Relaxed structures: Pm-3m CsAu(110) on R-3m Ba3V2O8(01-15)

5 cells of CsAu(110) on 2 of Ba3V2O8(01-15), with [1-10] along [2-1-10]; the film is strained by +3.8% and −3.4% in the plane and −0.7% along its normal. The learned potential PET-MAD placed the film on the substrate, for up to three pairs of terminations. DFT then relaxed up to 6 Å on each side of the interface, with the rest of the substrate held and the rest of the film rigid, and the same atoms of each slab alone.

The interface (40 Au, 36 Ba, 40 Cs, 96 O and 24 V atoms), relaxed in r2SCAN+rVV10:
236
Lattice="5.7508 0 0 0 21.8396 0 0 0 56" pbc="T T F"
O 0.005 1.685 7.19
O 2.88 12.604 7.19
O 1.44 4.971 7.374
O 4.306 4.975 7.374
O 1.431 15.895 7.374
O 4.316 15.891 7.374
O 2.87 9.807 7.726
O 5.745 20.727 7.726
V 5.749 5.225 8.216
V 2.873 16.145 8.216
Ba 2.873 2.95 8.262
Ba 2.875 7.049 8.291
Ba 5.749 13.87 8.262
Ba 0 17.968 8.291
V 0 0.516 8.356
Ba 0.002 9.553 8.398
V 2.875 11.435 8.356
Ba 2.877 20.473 8.398
O 0.001 6.923 8.637
O 2.876 17.843 8.637
O 1.432 0.756 9.31
O 4.321 0.764 9.309
O 1.446 11.683 9.309
O 4.307 11.676 9.31
O 5.744 4.279 9.645
O 2.869 15.199 9.645
O 2.874 5.631 10.423
O 5.749 16.551 10.423
O 1.464 8.743 10.463
O 4.282 8.738 10.457
O 1.406 19.657 10.457
O 4.34 19.663 10.463
O 2.873 2.865 10.963
O 5.748 13.785 10.963
Ba 0 2.405 11.399
V 2.875 8.971 11.409
Ba 2.876 13.325 11.399
V 0 19.891 11.409
Ba 5.748 6.66 11.482
Ba 2.873 17.58 11.482
Ba 2.877 0.108 11.645
V 2.875 4.448 11.641
Ba 0.001 11.028 11.645
V 0 15.368 11.641
O 2.876 10.573 12.018
O 0.001 21.493 12.018
O 1.476 4.647 12.609
O 4.274 4.647 12.609
O 1.399 15.567 12.609
O 4.352 15.567 12.609
O 2.875 7.875 12.7
O 0 18.794 12.7
O 0 9.305 13.582
O 2.875 20.224 13.582
O 1.476 1.613 13.673
O 4.274 1.613 13.673
O 1.399 12.532 13.673
O 4.352 12.532 13.673
O 0 6.591 14.271
O 2.875 17.51 14.271
V 2.875 1.847 14.641
V 0 12.767 14.641
Ba 2.875 6.184 14.678
Ba 0 17.103 14.678
Ba 0 3.862 14.84
Ba 2.875 10.482 14.759
Ba 2.875 14.781 14.84
Ba 0 21.402 14.759
V 0 8.198 14.877
V 2.875 19.117 14.877
O 2.875 3.454 15.247
O 0 14.374 15.247
O 1.399 8.433 15.845
O 4.352 8.433 15.845
O 1.476 19.352 15.845
O 4.274 19.352 15.845
O 2.875 0.741 15.936
O 0 11.66 15.936
O 0 2.171 16.818
O 2.875 13.09 16.818
O 1.399 5.398 16.909
O 4.352 5.398 16.909
O 1.476 16.318 16.909
O 4.274 16.318 16.909
O 2.875 10.376 17.507
O 0 21.296 17.507
V 0 5.633 17.877
Ba 0 9.969 17.914
V 2.875 16.553 17.877
Ba 2.875 20.889 17.914
Ba 2.875 3.348 17.995
Ba 0 14.268 17.995
V 0 1.064 18.113
Ba 2.875 7.647 18.076
V 2.875 11.983 18.113
Ba 0 18.567 18.076
O 0 7.24 18.484
O 2.875 18.16 18.484
O 1.399 1.299 19.081
O 4.352 1.299 19.081
O 1.476 12.218 19.081
O 4.274 12.218 19.081
O 0 4.526 19.172
O 2.875 15.446 19.172
O 2.875 5.956 20.054
O 1.476 9.184 20.145
O 4.274 9.184 20.145
O 0 16.876 20.054
O 1.399 20.104 20.145
O 4.352 20.104 20.145
O 2.862 3.247 20.734
O 5.746 14.181 20.751
Ba 5.699 2.83 21.114
V 2.88 9.392 21.115
Ba 2.929 13.736 21.097
V 5.744 20.305 21.116
Ba 5.717 7.127 21.229
Ba 2.856 0.508 21.348
V 2.833 4.85 21.346
Ba 0.024 11.42 21.313
Ba 2.904 18.082 21.266
V 0.046 15.785 21.353
O 5.709 0.054 21.773
O 2.903 10.99 21.756
O 1.414 5.065 22.272
O 4.217 5.064 22.337
O 1.478 15.99 22.266
O 5.684 19.13 22.346
O 2.895 8.247 22.37
O 4.428 16.032 22.368
O 5.742 9.59 23.09
O 2.618 20.504 23.184
O 1.398 2.161 23.277
O 1.523 13.035 23.274
O 4.186 2.057 23.555
O 4.46 12.991 23.608
O 5.719 6.924 23.986
O 2.826 17.847 24.12
V 2.696 2.353 24.383
V 0.238 13.217 24.392
Ba 3.006 15.165 24.404
Ba 5.617 4.242 24.46
Ba 2.901 6.722 24.473
V 0.024 8.583 24.463
Ba 2.92 10.849 24.47
Ba 5.717 17.675 24.471
Ba 0.076 21.833 24.48
V 2.828 19.531 24.573
O 2.628 3.969 25.014
O 0.367 14.801 25.069
O 1.492 8.787 25.312
O 4.334 19.816 25.276
O 4.421 8.882 25.429
O 2.371 1.184 25.538
O 0.536 12.04 25.556
O 1.493 19.744 25.615
Au 4.998 2.21 27.309
Au 4.974 5.923 27.326
Au 4.163 16.036 27.445
Cs 0.538 9.311 27.902
Cs 1.889 0.007 28.049
Cs 2.101 4.058 27.955
Cs 0.855 13.62 27.967
Cs 1.564 17.989 28.146
Au 3.405 11.379 28.409
Au 4.587 19.847 28.392
Au 1.535 6.792 30.827
Au 1.519 11.256 30.81
Cs 4.556 4.61 30.872
Cs 4.536 0.274 30.993
Au 1.463 15.58 31.018
Au 1.684 2.419 31.094
Cs 4.28 9.025 31.052
Cs 4.303 13.432 31.059
Cs 4.385 17.718 31.06
Au 1.581 19.913 31.146
Cs 1.503 0.27 33.934
Au 4.379 2.454 33.934
Cs 1.503 4.638 33.934
Au 4.379 6.821 33.934
Cs 1.503 9.005 33.934
Au 4.379 11.189 33.934
Cs 1.503 13.373 33.934
Au 4.379 15.557 33.934
Cs 1.503 17.741 33.934
Au 4.379 19.925 33.934
Cs 4.379 0.27 36.89
Au 1.503 2.454 36.89
Cs 4.379 4.638 36.89
Au 1.503 6.821 36.89
Cs 4.379 9.005 36.89
Au 1.503 11.189 36.89
Cs 4.379 13.373 36.89
Au 1.503 15.557 36.89
Cs 4.379 17.741 36.89
Au 1.503 19.925 36.89
Cs 1.503 0.27 39.847
Au 4.379 2.454 39.847
Cs 1.503 4.638 39.847
Au 4.379 6.821 39.847
Cs 1.503 9.005 39.847
Au 4.379 11.189 39.847
Cs 1.503 13.373 39.847
Au 4.379 15.557 39.847
Cs 1.503 17.741 39.847
Au 4.379 19.925 39.847
Cs 4.379 0.27 42.803
Au 1.503 2.454 42.803
Cs 4.379 4.638 42.803
Au 1.503 6.821 42.803
Cs 4.379 9.005 42.803
Au 1.503 11.189 42.803
Cs 4.379 13.373 42.803
Au 1.503 15.557 42.803
Cs 4.379 17.741 42.803
Au 1.503 19.925 42.803
Cs 1.502 0.267 45.702
Cs 1.502 4.635 45.702
Cs 1.502 9.003 45.702
Cs 1.502 13.371 45.702
Cs 1.502 17.739 45.702
Au 4.378 2.454 45.813
Au 4.378 6.822 45.813
Au 4.378 11.19 45.813
Au 4.378 15.557 45.813
Au 4.378 19.925 45.813
Au 1.497 2.452 48.527
Au 1.497 6.82 48.527
Au 1.497 11.188 48.527
Au 1.497 15.556 48.527
Au 1.497 19.924 48.527
Cs 4.376 0.269 48.769
Cs 4.376 4.637 48.769
Cs 4.376 9.005 48.769
Cs 4.376 13.373 48.769
Cs 4.376 17.741 48.769

The strained slab of Pm-3m CsAu(110) alone (40 Au and 40 Cs atoms), relaxed in r2SCAN+rVV10:
80
Lattice="5.7508 0 0 0 21.8396 0 0 0 34.56" pbc="T T F"
Cs 1.457 0.23 6.884
Cs 1.455 4.597 6.884
Cs 1.444 8.973 6.878
Cs 1.454 13.338 6.876
Cs 1.458 17.705 6.879
Au 4.33 2.413 7.129
Au 4.324 6.782 7.121
Au 4.322 11.151 7.124
Au 4.329 15.518 7.12
Au 4.329 19.886 7.127
Au 1.441 2.424 9.842
Au 1.45 6.788 9.839
Au 1.458 11.15 9.832
Au 1.442 15.522 9.836
Au 1.442 19.89 9.84
Cs 4.32 4.607 9.949
Cs 4.327 8.967 9.949
Cs 4.319 0.234 9.955
Cs 4.323 13.339 9.952
Cs 4.32 17.704 9.952
Cs 1.454 0.236 12.849
Au 4.329 2.42 12.849
Cs 1.454 4.604 12.849
Au 4.329 6.788 12.849
Cs 1.454 8.972 12.849
Au 4.329 11.156 12.849
Cs 1.454 13.34 12.849
Au 4.329 15.524 12.849
Cs 1.454 17.708 12.849
Au 4.329 19.892 12.849
Cs 4.329 0.236 15.805
Au 1.454 2.42 15.805
Cs 4.329 4.604 15.805
Au 1.454 6.788 15.805
Cs 4.329 8.972 15.805
Au 1.454 11.156 15.805
Cs 4.329 13.34 15.805
Au 1.454 15.524 15.805
Cs 4.329 17.708 15.805
Au 1.454 19.892 15.805
Cs 1.454 0.236 18.762
Au 4.329 2.42 18.762
Cs 1.454 4.604 18.762
Au 4.329 6.788 18.762
Cs 1.454 8.972 18.762
Au 4.329 11.156 18.762
Cs 1.454 13.34 18.762
Au 4.329 15.524 18.762
Cs 1.454 17.708 18.762
Au 4.329 19.892 18.762
Cs 4.329 0.236 21.718
Au 1.454 2.42 21.718
Cs 4.329 4.604 21.718
Au 1.454 6.788 21.718
Cs 4.329 8.972 21.718
Au 1.454 11.156 21.718
Cs 4.329 13.34 21.718
Au 1.454 15.524 21.718
Cs 4.329 17.708 21.718
Au 1.454 19.892 21.718
Cs 1.453 0.234 24.617
Cs 1.453 4.602 24.617
Cs 1.453 8.97 24.617
Cs 1.453 13.338 24.617
Cs 1.453 17.706 24.617
Au 4.329 2.42 24.728
Au 4.329 6.788 24.728
Au 4.329 11.156 24.728
Au 4.329 15.524 24.728
Au 4.329 19.892 24.728
Au 1.447 2.418 27.442
Au 1.447 6.786 27.442
Au 1.447 11.154 27.442
Au 1.447 15.522 27.442
Au 1.447 19.89 27.442
Cs 4.327 0.236 27.684
Cs 4.327 4.604 27.684
Cs 4.327 8.971 27.684
Cs 4.327 13.339 27.684
Cs 4.327 17.707 27.684
